Relaxed structures from a DFT study of interstitial Li in GeSi3 (P-4m2)

They can include metastable forms and reference structures, such as a clean host or a free molecule. Learned potentials proposed many of the starting structures, and made any amorphous part.

A periodic cell (Ge12LiSi36, charge +1), relaxed in r2SCAN:
49
Lattice="-3.8855 -7.7711 -5.4926 3.8855 -7.7711 5.4926 -7.7711 3.8855 5.4926" pbc="T T T"
Si -1.942 -9.715 -2.739
Si -5.884 -5.829 -2.703
Si -1.948 -5.828 -2.724
Si -1.949 -11.662 -1.411
Si -5.827 -7.785 -1.396
Si -1.943 -7.78 -1.401
Si -5.823 -3.87 -1.402
Si -1.94 -3.877 -1.405
Ge -3.886 -11.649 0
Ge -0.015 -11.645 0.005
Ge -7.763 -7.772 0.013
Ge -3.884 -7.77 0.005
Ge -0.003 -7.769 0.005
Ge -7.764 -3.889 0.005
Ge -3.88 -3.884 0.003
Ge -0.004 -3.887 0.008
Ge -0.014 -0.012 0.005
Si -3.877 -9.712 1.397
Si 0.005 -9.708 1.405
Si -7.782 -5.829 1.402
Si -3.87 -5.827 1.392
Si -0.004 -5.83 1.402
Si -3.868 -1.944 1.396
Si 0.006 -1.95 1.407
Si -0.068 -13.599 1.453
Si -7.711 -1.939 1.457
Si -5.829 -9.712 2.729
Si -1.94 -9.712 2.742
Si 1.944 -9.712 2.749
Si -5.823 -5.78 2.712
Si 1.935 -5.829 2.747
Si -1.936 -1.943 2.749
Si -1.941 -5.827 2.751
Si -5.774 -1.943 2.787
Si -5.831 -11.717 4.035
Si -5.83 -7.711 4.038
Si -1.933 -7.774 4.076
Si 1.938 -7.768 4.079
Si -5.823 -3.887 4.107
Si -1.937 -3.886 4.083
Si -5.824 -0.001 4.109
Li -5.824 -9.721 5.483
Ge -3.871 -7.764 5.489
Ge 0.002 -7.778 5.492
Ge -3.871 -3.881 5.497
Si -3.9 -5.826 6.885
Si -0.002 -5.83 6.872
Si -3.898 -1.944 6.897
Si -1.945 -5.879 8.204

A periodic cell (Ge12LiSi36, charge +1), relaxed in r2SCAN:
49
Lattice="-3.8855 -7.7711 -5.4926 3.8855 -7.7711 5.4926 -7.7711 3.8855 5.4926" pbc="T T T"
Si -5.832 -5.846 -2.75
Si -1.94 -9.776 -2.697
Si -1.941 -5.774 -2.695
Si -5.765 -3.885 -1.453
Si -1.947 -11.709 -1.371
Si -5.828 -7.775 -1.401
Si -1.94 -7.778 -1.386
Si -1.938 -3.84 -1.371
Ge -7.69 -3.886 -0.054
Ge -3.893 -7.776 0.008
Ge -3.882 -3.887 0.023
Si -0.005 -13.596 1.399
Si -3.885 -9.718 1.4
Si -0.002 -9.714 1.39
Si -7.759 -5.84 1.399
Si -3.883 -5.837 1.403
Si -0.013 -5.832 1.397
Li -9.701 -3.886 1.355
Si -7.761 -1.934 1.4
Si -3.886 -1.94 1.406
Si -0.008 -1.949 1.407
Si -5.828 -9.708 2.742
Si -1.94 -9.7 2.734
Si -5.822 -5.827 2.751
Si -1.946 -5.831 2.752
Si -5.824 -1.947 2.755
Si -1.947 -1.942 2.756
Si 1.883 -7.773 4.043
Si -5.823 -11.658 4.066
Si -5.826 -7.772 4.08
Si -1.947 -7.773 4.086
Si -5.819 -3.888 4.084
Si -1.943 -3.889 4.082
Si -5.825 -0.004 4.085
Ge 3.812 -7.773 5.437
Ge -7.758 -7.771 5.494
Ge -3.89 -7.767 5.491
Ge -0.017 -7.773 5.503
Ge -7.754 -3.885 5.492
Ge -3.88 -3.886 5.492
Ge -0.016 -3.888 5.504
Ge -7.753 -0.001 5.502
Ge -3.887 -0.007 5.493
Si -3.877 -5.828 6.887
Si -0.003 -5.831 6.893
Si -3.882 -1.948 6.889
Si -5.827 -5.832 8.217
Si -1.942 -5.839 8.24
Si -5.833 -1.943 8.217

A periodic cell (Ge24LiSi72, charge +1), relaxed in r2SCAN:
97
Lattice="7.7711 0 -10.9852 3.8855 11.6566 -5.4926 7.7711 3.8855 10.9852" pbc="T T T"
Si 9.716 7.782 -12.387
Si 13.597 11.649 -12.38
Si 9.71 11.651 -12.377
Ge 11.657 7.771 -10.985
Ge 11.654 11.655 -10.979
Si 7.774 5.836 -9.574
Si 11.656 5.833 -9.577
Si 7.779 9.707 -9.593
Si 11.659 9.71 -9.58
Si 15.536 13.599 -9.588
Si 7.707 1.944 -9.536
Si 9.71 1.942 -8.218
Si 9.716 5.832 -8.237
Si 9.714 9.712 -8.242
Si 13.601 9.715 -8.239
Si 5.825 3.893 -6.885
Si 9.713 3.895 -6.891
Si 5.831 7.758 -6.894
Si 9.711 7.774 -6.895
Si 13.597 7.775 -6.894
Si 5.826 11.594 -6.943
Si 9.72 11.656 -6.904
Si 13.598 11.659 -6.9
Ge 7.77 3.885 -5.49
Ge 11.656 3.89 -5.489
Ge 7.771 7.769 -5.491
Ge 11.654 7.773 -5.494
Ge 7.785 11.643 -5.492
Ge 11.658 11.658 -5.495
Ge 15.542 11.666 -5.501
Ge 19.41 15.526 -5.491
Si 3.895 1.943 -4.098
Si 7.769 1.943 -4.091
Si 3.895 5.836 -4.1
Si 7.774 5.827 -4.089
Si 11.655 5.833 -4.091
Si 3.887 9.704 -4.081
Si 7.769 9.706 -4.084
Si 11.65 9.715 -4.095
Si 15.527 9.723 -4.104
Si 11.676 13.599 -4.093
Si 15.546 13.601 -4.093
Si 5.83 5.834 -2.75
Si 13.593 9.715 -2.752
Si 17.482 9.762 -2.786
Si 5.828 1.943 -2.747
Si 9.71 1.943 -2.75
Si 9.716 5.828 -2.747
Si 13.597 5.83 -2.747
Si 5.829 9.714 -2.743
Si 9.714 9.71 -2.745
Si 9.765 13.601 -2.712
Si 13.611 13.6 -2.744
Si 17.483 13.606 -2.746
Si 1.94 3.949 -1.448
Si 5.84 3.888 -1.413
Si 9.713 3.884 -1.409
Si 13.59 3.886 -1.412
Si 5.825 7.771 -1.403
Si 9.709 7.768 -1.403
Si 13.587 7.772 -1.41
Si 9.716 11.645 -1.395
Si 13.601 11.654 -1.408
Li 1.946 1.938 -0.007
Ge 3.903 3.9 -0.004
Ge 7.775 3.886 -0.001
Ge 11.653 3.885 -0.003
Ge 7.767 7.772 -0.001
Ge 11.65 7.768 -0.001
Ge 15.523 7.787 0
Ge 11.661 11.641 -0.002
Ge 7.772 11.653 0.003
Ge 15.542 11.652 -0.007
Ge 15.535 15.538 0
Si 7.763 5.828 1.399
Si 11.634 5.825 1.399
Si 7.771 9.71 1.404
Si 11.655 9.705 1.405
Si 11.641 13.587 1.39
Si 3.945 1.945 1.452
Si 5.828 5.833 2.749
Si 9.699 5.831 2.749
Si 9.713 9.715 2.747
Si 13.596 9.708 2.745
Si 9.707 13.599 2.741
Si 13.596 13.552 2.708
Si 13.546 5.829 2.778
Si 5.832 3.898 4.1
Si 9.711 3.887 4.088
Si 9.709 7.773 4.089
Si 9.714 11.659 4.084
Ge 7.776 3.884 5.499
Ge 7.769 7.773 5.494
Ge 11.649 7.776 5.493
Ge 11.656 11.662 5.485
Si 7.764 5.829 6.893
Si 9.717 5.83 8.219

A periodic cell (Ge12LiSi36, charge +1), relaxed in r2SCAN:
49
Lattice="-3.8855 -7.7711 -5.4926 3.8855 -7.7711 5.4926 -7.7711 3.8855 5.4926" pbc="T T T"
Li -3.873 -7.777 -2.764
Si -5.83 -5.822 -2.758
Si -1.948 -11.657 -1.421
Si -5.893 -7.77 -1.367
Si -1.858 -7.769 -1.367
Si -5.813 -3.884 -1.417
Si -1.949 -3.888 -1.431
Ge -3.877 -7.775 0.006
Ge -7.761 -3.884 -0.018
Ge -3.874 -3.884 -0.01
Si 0.007 -13.533 1.334
Si 0.006 -2.018 1.335
Si -3.879 -9.73 1.399
Si 0.012 -9.718 1.411
Si -7.759 -5.812 1.391
Si -3.875 -5.822 1.382
Si 0.01 -5.83 1.408
Si -7.757 -1.948 1.378
Si -3.878 -1.944 1.382
Si -5.822 -9.712 2.739
Si -1.938 -9.713 2.741
Si -9.7 -5.831 2.734
Si -5.813 -5.828 2.73
Si -1.94 -5.832 2.737
Si -1.943 -1.952 2.736
Si -9.694 -1.942 2.726
Si -5.817 -1.949 2.73
Si -5.815 0 4.049
Si -5.812 -11.657 4.068
Si -5.799 -7.768 4.063
Si -1.934 -7.773 4.074
Si 1.938 -7.776 4.077
Si -5.799 -3.888 4.065
Si -1.926 -3.892 4.075
Ge -7.756 -7.713 5.438
Ge -7.762 -0.055 5.438
Ge -3.871 -7.772 5.485
Ge 0.002 -7.776 5.484
Ge -7.698 -3.89 5.523
Ge -3.867 -3.888 5.48
Ge 0.008 -3.889 5.489
Ge -3.936 -0.003 5.529
Si -3.873 -5.83 6.874
Si 0.006 -5.836 6.874
Si -3.878 -1.962 6.893
Si -5.806 -5.828 8.229
Si -1.933 -5.822 8.221
Si -5.816 -1.946 8.237
Ge -3.878 -3.885 10.956

A periodic cell (Ge12LiSi36, charge +1), relaxed in HSE06:
49
Lattice="-3.8855 -7.7711 -5.4926 3.8855 -7.7711 5.4926 -7.7711 3.8855 5.4926" pbc="T T T"
Si -1.942 -9.715 -2.739
Si -5.884 -5.829 -2.703
Si -1.948 -5.828 -2.724
Si -1.949 -11.662 -1.411
Si -5.827 -7.785 -1.396
Si -1.943 -7.78 -1.401
Si -5.823 -3.87 -1.402
Si -1.94 -3.877 -1.405
Ge -3.886 -11.649 0
Ge -0.015 -11.645 0.005
Ge -7.763 -7.772 0.013
Ge -3.884 -7.77 0.005
Ge -0.003 -7.769 0.005
Ge -7.764 -3.889 0.005
Ge -3.88 -3.884 0.003
Ge -0.004 -3.887 0.008
Ge -0.014 -0.012 0.005
Si -3.877 -9.712 1.397
Si 0.005 -9.708 1.405
Si -7.782 -5.829 1.402
Si -3.87 -5.827 1.392
Si -0.004 -5.83 1.402
Si -3.868 -1.944 1.396
Si 0.006 -1.95 1.407
Si -0.068 -13.599 1.453
Si -7.711 -1.939 1.457
Si -5.829 -9.712 2.729
Si -1.94 -9.712 2.742
Si 1.944 -9.712 2.749
Si -5.823 -5.78 2.712
Si 1.935 -5.829 2.747
Si -1.936 -1.943 2.749
Si -1.941 -5.827 2.751
Si -5.774 -1.943 2.787
Si -5.831 -11.717 4.035
Si -5.83 -7.711 4.038
Si -1.933 -7.774 4.076
Si 1.938 -7.768 4.079
Si -5.823 -3.887 4.107
Si -1.937 -3.886 4.083
Si -5.824 -0.001 4.109
Li -5.824 -9.721 5.483
Ge -3.871 -7.764 5.489
Ge 0.002 -7.778 5.492
Ge -3.871 -3.881 5.497
Si -3.9 -5.826 6.885
Si -0.002 -5.83 6.872
Si -3.898 -1.944 6.897
Si -1.945 -5.879 8.204

A periodic cell (Ge12LiSi36, net moment 1 μB), relaxed in HSE06:
49
Lattice="-3.8855 -7.7711 -5.4926 3.8855 -7.7711 5.4926 -7.7711 3.8855 5.4926" pbc="T T T"
Si -1.939 -9.714 -2.737
Si -5.878 -5.83 -2.704
Si -1.944 -5.83 -2.72
Si -1.955 -11.662 -1.415
Si -5.834 -7.784 -1.394
Si -1.935 -7.781 -1.4
Si -5.822 -3.873 -1.407
Si -1.948 -3.874 -1.41
Ge -3.888 -11.654 0.005
Ge -0.021 -11.644 0.003
Ge -3.883 -7.769 0.006
Ge -7.755 -3.892 0.011
Ge -3.885 -3.884 0.004
Ge -0.011 -3.89 0.005
Ge 0 -0.018 0.008
Si -0.063 -13.596 1.442
Si -3.879 -9.716 1.393
Si 0.004 -9.71 1.399
Si -7.778 -5.834 1.397
Si -3.876 -5.823 1.389
Si -0.003 -5.826 1.401
Si 0.008 -1.959 1.403
Si -7.71 -1.936 1.444
Si -3.869 -1.947 1.392
Si -5.826 -9.715 2.738
Si -1.942 -9.712 2.746
Si -5.824 -5.773 2.724
Si 1.943 -9.709 2.752
Si -1.944 -5.823 2.755
Si 1.941 -5.83 2.751
Si -5.778 -1.947 2.786
Si -1.936 -1.944 2.752
Si -5.817 -11.715 4.033
Si -5.842 -7.711 4.03
Si -1.939 -7.773 4.078
Si 1.946 -7.769 4.082
Si -5.811 -3.884 4.104
Si -1.937 -3.884 4.083
Si -5.836 -0.004 4.1
Li -5.824 -9.718 5.486
Ge -3.882 -7.757 5.487
Ge 0.004 -7.776 5.494
Ge -7.761 -3.882 5.501
Ge -3.866 -3.883 5.505
Ge -3.89 -0.004 5.505
Si -3.899 -5.827 6.884
Si -0.008 -5.829 6.877
Si -3.891 -1.943 6.893
Si -1.95 -5.874 8.218

A periodic cell (Ge12LiSi36, charge +1), relaxed in DD-RSH-CAM:
49
Lattice="-3.8855 -7.7711 -5.4926 3.8855 -7.7711 5.4926 -7.7711 3.8855 5.4926" pbc="T T T"
Si -1.942 -9.715 -2.739
Si -5.884 -5.829 -2.703
Si -1.948 -5.828 -2.724
Si -1.949 -11.662 -1.411
Si -5.827 -7.785 -1.396
Si -1.943 -7.78 -1.401
Si -5.823 -3.87 -1.402
Si -1.94 -3.877 -1.405
Ge -3.886 -11.649 0
Ge -0.015 -11.645 0.005
Ge -7.763 -7.772 0.013
Ge -3.884 -7.77 0.005
Ge -0.003 -7.769 0.005
Ge -7.764 -3.889 0.005
Ge -3.88 -3.884 0.003
Ge -0.004 -3.887 0.008
Ge -0.014 -0.012 0.005
Si -3.877 -9.712 1.397
Si 0.005 -9.708 1.405
Si -7.782 -5.829 1.402
Si -3.87 -5.827 1.392
Si -0.004 -5.83 1.402
Si -3.868 -1.944 1.396
Si 0.006 -1.95 1.407
Si -0.068 -13.599 1.453
Si -7.711 -1.939 1.457
Si -5.829 -9.712 2.729
Si -1.94 -9.712 2.742
Si 1.944 -9.712 2.749
Si -5.823 -5.78 2.712
Si 1.935 -5.829 2.747
Si -1.936 -1.943 2.749
Si -1.941 -5.827 2.751
Si -5.774 -1.943 2.787
Si -5.831 -11.717 4.035
Si -5.83 -7.711 4.038
Si -1.933 -7.774 4.076
Si 1.938 -7.768 4.079
Si -5.823 -3.887 4.107
Si -1.937 -3.886 4.083
Si -5.824 -0.001 4.109
Li -5.824 -9.721 5.483
Ge -3.871 -7.764 5.489
Ge 0.002 -7.778 5.492
Ge -3.871 -3.881 5.497
Si -3.9 -5.826 6.885
Si -0.002 -5.83 6.872
Si -3.898 -1.944 6.897
Si -1.945 -5.879 8.204

A periodic cell (Ge12LiSi36, net moment 1 μB), relaxed in DD-RSH-CAM:
49
Lattice="-3.8855 -7.7711 -5.4926 3.8855 -7.7711 5.4926 -7.7711 3.8855 5.4926" pbc="T T T"
Si -1.942 -9.715 -2.735
Si -5.886 -5.829 -2.698
Si -1.947 -5.83 -2.722
Si -1.95 -11.661 -1.415
Si -5.829 -7.785 -1.399
Si -1.939 -7.781 -1.406
Si -5.824 -3.87 -1.408
Si -1.944 -3.875 -1.414
Ge -3.886 -11.65 0.005
Ge -0.014 -11.646 0.007
Ge -7.766 -7.774 0.015
Ge -3.883 -7.771 0.007
Ge 0.004 -7.77 0.009
Ge -7.763 -3.89 0.007
Ge -3.881 -3.884 0.004
Ge -0.007 -3.889 0.008
Ge -0.007 -0.015 0.007
Si -3.88 -9.713 1.398
Si 0.004 -9.709 1.402
Si -7.783 -5.831 1.399
Si -3.873 -5.826 1.391
Si -0.004 -5.829 1.401
Si 0.007 -1.954 1.404
Si -3.869 -1.946 1.395
Si -0.071 -13.6 1.45
Si -7.709 -1.939 1.453
Si -5.827 -9.711 2.74
Si -1.941 -9.711 2.746
Si -5.824 -5.773 2.718
Si 1.943 -9.71 2.754
Si -1.942 -5.825 2.755
Si 1.939 -5.828 2.752
Si -5.773 -1.944 2.792
Si -1.934 -1.943 2.752
Si -5.828 -11.718 4.025
Si -5.834 -7.707 4.027
Si -1.936 -7.774 4.072
Si 1.941 -7.768 4.076
Si -5.816 -3.885 4.103
Si -1.935 -3.884 4.077
Si -5.828 -0.002 4.101
Li -5.825 -9.718 5.486
Ge -3.875 -7.763 5.489
Ge 0.003 -7.779 5.494
Ge -3.865 -3.88 5.503
Si -3.902 -5.827 6.883
Si -0.007 -5.831 6.873
Si -3.894 -1.944 6.898
Si -1.949 -5.88 8.212
